Computed properties of AuGaSiSe4 (I-4)

This crystal was modelled from CuGaSiSe4 (I-4; itself a constructed crystal) by replacing Cu by Au.

We optimised the atoms and lattice with plane-wave r2SCAN in our DFT code, keeping the symmetry. We then ran the hybrid HSE06 (VASP) on the result. For comparison we relaxed it with PBEsol (our DFT code) and the machine-learned potential PET-OMAD-S.

Computing times, on virtual CPUs of a shared AMD EPYC server
Method | k-points | One run
r2SCAN (our DFT code) | 7×7×7 | 1.9 min on 1 CPU
PBEsol (our DFT code) | 7×7×7 | 56 s on 1 CPU
r2SCAN+D3(BJ) (our DFT code) | 7×7×7 | 68 s on 1 CPU
TASK (GPAW) | 7×7×7 | not given
HSE06 (VASP) | 4×4×4 | not given
HISS (our DFT code) | 4×4×4 | 2.1 min on 2 CPUs
PET-OMAD-S | n/a | under 1 s on 1 CPU
One run is the wall time to compute the 7-atom cell from scratch, at fixed geometry with those k-points, plus any analysis of its bands, orbitals and charges, which differs between methods.

Property | Method and value
Band gap (eV) | r2SCAN gives 1.50, HSE06 gives 2.11, PBEsol gives 1.07
Formation energy (eV/atom) | r2SCAN gives −0.443, PBEsol gives −0.353, PET-OMAD-S gives −0.353
Volume per atom (Å³) | r2SCAN gives 24.98, PBEsol gives 24.16, PET-OMAD-S gives 24.21
Bulk modulus (GPa) | PBEsol gives 40, PET-OMAD-S gives 39
Harmonic-mean electron mass (m_e) | r2SCAN gives 0.172, PBEsol gives 0.135
Harmonic-mean hole mass (m_e) | r2SCAN gives 1.32, PBEsol gives 0.27
Long-wavelength refractive index | r2SCAN gives 2.81

In r2SCAN the valence edge is mainly Se p and Au d.

At 0 K, r2SCAN finds a vibration that is very soft or unstable, though PBEsol finds no imaginary vibration at the zone centre.

data_AuGaSiSe4
_symmetry_space_group_name_H-M 'I-4'
_symmetry_Int_Tables_number 82
_cell_length_a 5.832
_cell_length_b 5.832
_cell_length_c 10.28
_cell_angle_alpha 90
_cell_angle_beta 90
_cell_angle_gamma 90
loop_
_atom_site_label
_atom_site_fract_x
_atom_site_fract_y
_atom_site_fract_z
Si1 0.5 0 0.25
Au1 0 0 0
Ga1 0 0 0.5
Se1 0.2454 0.2293 0.3599

Ga has 4 Se at 2.43 Å; Si has 4 Se at 2.30 Å; Au has 4 Se at 2.60 Å.